Relaxed structures from a DFT study of the reaction Cl* + H* → HCl(g) (recombinative desorption) with one atom from each of two neighbouring top atoms that aren't dimerised (GeH-Cl and GeH-H) on otherwise H-covered Si(001)-2×1

They can include metastable forms and reference structures, such as a clean host or a free molecule. Learned potentials proposed many of the starting structures, and made any amorphous part.

A slab (Ge2H48Si110), relaxed in r2SCAN+rVV10 with the first 64 atoms held:
160
Lattice="15.3748 0 0 0 15.3748 0 0 0 25" pbc="T T F"
H 1.922 0.789 6
H 5.766 0.789 6
H 9.609 0.789 6
H 13.453 0.789 6
H 1.922 3.055 6
H 5.766 3.055 6
H 9.609 3.055 6
H 13.453 3.055 6
H 1.922 4.633 6
H 5.766 4.633 6
H 9.609 4.633 6
H 13.453 4.633 6
H 1.922 6.899 6
H 5.766 6.899 6
H 9.609 6.899 6
H 13.453 6.899 6
H 1.922 8.476 6
H 5.766 8.476 6
H 9.609 8.476 6
H 13.453 8.476 6
H 1.922 10.742 6
H 5.766 10.742 6
H 9.609 10.742 6
H 13.453 10.742 6
H 1.922 12.32 6
H 5.766 12.32 6
H 9.609 12.32 6
H 13.453 12.32 6
H 1.922 14.586 6
H 5.766 14.586 6
H 9.609 14.586 6
H 13.453 14.586 6
Si 1.922 1.922 6.968
Si 5.766 1.922 6.968
Si 9.609 1.922 6.968
Si 13.453 1.922 6.968
Si 1.922 5.766 6.968
Si 5.766 5.766 6.968
Si 9.609 5.766 6.968
Si 13.453 5.766 6.968
Si 1.922 9.609 6.968
Si 5.766 9.609 6.968
Si 9.609 9.609 6.968
Si 13.453 9.609 6.968
Si 1.922 13.453 6.968
Si 5.766 13.453 6.968
Si 9.609 13.453 6.968
Si 13.453 13.453 6.968
Si 0 1.922 8.327
Si 3.844 1.922 8.327
Si 7.687 1.922 8.327
Si 11.531 1.922 8.327
Si 0 5.766 8.327
Si 3.844 5.766 8.327
Si 7.687 5.766 8.327
Si 11.531 5.766 8.327
Si 0 9.609 8.327
Si 3.844 9.609 8.327
Si 7.687 9.609 8.327
Si 11.531 9.609 8.327
Si 0 13.453 8.327
Si 3.844 13.453 8.327
Si 7.687 13.453 8.327
Si 11.531 13.453 8.327
Si 3.876 0 9.684
Si 7.654 0 9.683
Si 11.565 0 9.683
Si 15.342 0 9.683
Si 3.876 3.843 9.683
Si 7.655 3.844 9.684
Si 11.563 3.843 9.684
Si 15.343 3.843 9.683
Si 3.878 7.687 9.685
Si 7.656 7.687 9.686
Si 11.562 7.687 9.686
Si 15.341 7.687 9.685
Si 3.876 11.532 9.683
Si 7.655 11.531 9.684
Si 11.563 11.531 9.684
Si 15.343 11.532 9.683
Si 1.922 0 10.958
Si 9.609 0 10.955
Si 1.922 3.843 10.958
Si 9.609 3.844 10.96
Si 1.922 7.687 10.958
Si 9.609 7.687 10.966
Si 1.922 11.531 10.958
Si 9.609 11.53 10.96
Si 5.765 0 11.125
Si 13.454 0 11.124
Si 5.764 3.841 11.123
Si 13.454 3.842 11.123
Si 5.768 7.687 11.129
Si 13.451 7.687 11.128
Si 5.764 11.533 11.123
Si 13.454 11.533 11.123
Si 1.922 1.922 12.274
Si 9.609 1.92 12.272
Si 1.922 5.765 12.274
Si 9.609 5.763 12.281
Si 1.922 9.609 12.273
Si 9.609 9.611 12.282
Si 1.922 13.453 12.274
Si 9.609 13.454 12.272
Si 5.765 1.921 12.526
Si 13.454 1.921 12.526
Si 5.763 5.761 12.526
Si 13.455 5.761 12.526
Si 5.763 9.614 12.526
Si 13.455 9.614 12.526
Si 5.765 13.454 12.526
Si 13.454 13.454 12.526
Si 0.109 1.922 13.767
Si 3.734 1.922 13.767
Si 7.796 1.916 13.765
Si 11.422 1.916 13.764
Si 7.791 5.74 13.766
Si 11.428 5.74 13.766
Si 0.11 5.765 13.767
Si 3.734 5.764 13.767
Si 0.11 9.61 13.767
Si 3.734 9.61 13.767
Si 7.79 9.634 13.767
Si 11.428 9.634 13.767
Si 0.109 13.453 13.767
Si 3.734 13.453 13.767
Si 7.796 13.459 13.764
Si 11.422 13.459 13.764
Si 0.718 0 14.987
Si 3.126 0 14.987
Si 8.405 0 14.986
Si 10.813 0 14.986
Si 0.718 3.843 14.987
Si 3.126 3.843 14.987
Si 8.405 3.829 14.99
Si 10.814 3.829 14.99
Si 0.717 7.687 14.986
Si 3.126 7.687 14.986
Ge 8.364 7.687 15.031
Ge 10.854 7.687 15.031
Si 0.718 11.531 14.987
Si 3.126 11.531 14.987
Si 8.405 11.546 14.99
Si 10.814 11.546 14.99
H 0.182 0 16.38
H 3.661 0.001 16.381
H 7.869 -0.001 16.379
H 11.35 0 16.379
H 0.181 3.843 16.381
H 3.662 3.843 16.381
H 7.868 3.829 16.383
H 11.352 3.83 16.383
H 0.182 7.687 16.38
H 3.661 7.688 16.38
H 0.182 11.531 16.38
H 3.661 11.531 16.381
H 7.867 11.547 16.383
H 11.352 11.546 16.383
H 7.805 7.686 16.461
H 11.413 7.687 16.461
